Relaxed crystal structures

Pb3Ti2SnO12 (P-1), relaxed in r2SCAN+rVV10:
{"group": "P-1", "cell": {"a": 14.423, "b": 5.751, "c": 5.212, "alpha": 90.38, "beta": 89.28, "gamma": 90.02}, "sites": [["Ti", "2i", 0.0004, 0.16, 0.2473], ["Ti", "2i", 0.4993, 0.3357, 0.7516], ["Sn", "2i", 0.1603, 0.3194, 0.7318], ["Pb", "2i", 0.3346, 0.19, 0.2412], ["Pb", "2i", 0.1597, 0.6783, 0.2339], ["Pb", "2i", 0.336, 0.8096, 0.7352], ["O", "2i", 0.0855, 0.3657, 0.3998], ["O", "2i", 0.4147, 0.1235, 0.8897], ["O", "2i", 0.0841, 0.6161, 0.8765], ["O", "2i", 0.414, 0.8771, 0.389], ["O", "2i", 0.0706, 0.1082, 0.9269], ["O", "2i", 0.4303, 0.4006, 0.4377], ["O", "2i", 0.0681, 0.898, 0.4317], ["O", "2i", 0.4296, 0.5979, 0.9386], ["O", "2i", 0.2484, 0.0865, 0.5609], ["O", "2i", 0.2412, 0.4076, 0.0369], ["O", "2i", 0.253, 0.912, 0.0563], ["O", "2i", 0.2442, 0.5713, 0.5483]]}

Pb3Ti2W2O13 (Fmm2), relaxed in r2SCAN+rVV10:
{"group": "Fmm2", "cell": {"a": 5.501, "b": 32.463, "c": 5.537}, "sites": [["Pb", "4a", 0, 0, 0.56], ["Pb", "8c", 0, 0.1197, 0.5592], ["Ti", "8c", 0, 0.0616, 0.0369], ["W", "8c", 0, 0.1905, 0.0407], ["O", "4a", 0, 0, 0.0005], ["O", "16e", 0.2556, 0.0611, 0.2542], ["O", "8c", 0, 0.1217, -0.0001], ["O", "16e", 0.2524, 0.1819, 0.2611], ["O", "8c", 0, 0.2424, 0.0183]]}

Pb4HfTi3O16 (P2/c), relaxed in r2SCAN+rVV10:
{"group": "P2/c", "cell": {"a": 19.408, "b": 5.696, "c": 5.171, "beta": 89.51}, "sites": [["Hf", "2e", 0, 0.1909, 0.25], ["Ti", "2f", 0.5, 0.1627, 0.25], ["Ti", "4g", 0.389, 0.3324, 0.7556], ["Pb", "4g", 0.1322, 0.3005, 0.7457], ["Pb", "4g", 0.2662, 0.1983, 0.2397], ["O", "4g", 0.071, 0.4008, 0.4171], ["O", "4g", 0.057, 0.0918, 0.931], ["O", "4g", 0.2, 0.0714, 0.5425], ["O", "4g", 0.1972, 0.4249, 0.0487], ["O", "4g", 0.3241, 0.1209, 0.8858], ["O", "4g", 0.3354, 0.4093, 0.4514], ["O", "4g", 0.4482, 0.1236, 0.5806], ["O", "4g", 0.4389, 0.3705, 0.091]]}

PbTiO4 (P21/c), relaxed in r2SCAN+rVV10:
{"group": "P2_1/c", "cell": {"a": 7.462, "b": 5.09, "c": 7.713, "beta": 100.47}, "sites": [["Pb", "4e", 0.0995, 0.2431, 0.9167], ["Ti", "4e", 0.5773, 0.2264, 0.3878], ["O", "4e", 0.1888, 0.8983, 0.0679], ["O", "4e", 0.9333, 0.5805, 0.834], ["O", "4e", 0.6489, 0.934, 0.5538], ["O", "4e", 0.4441, 0.5506, 0.3204]]}
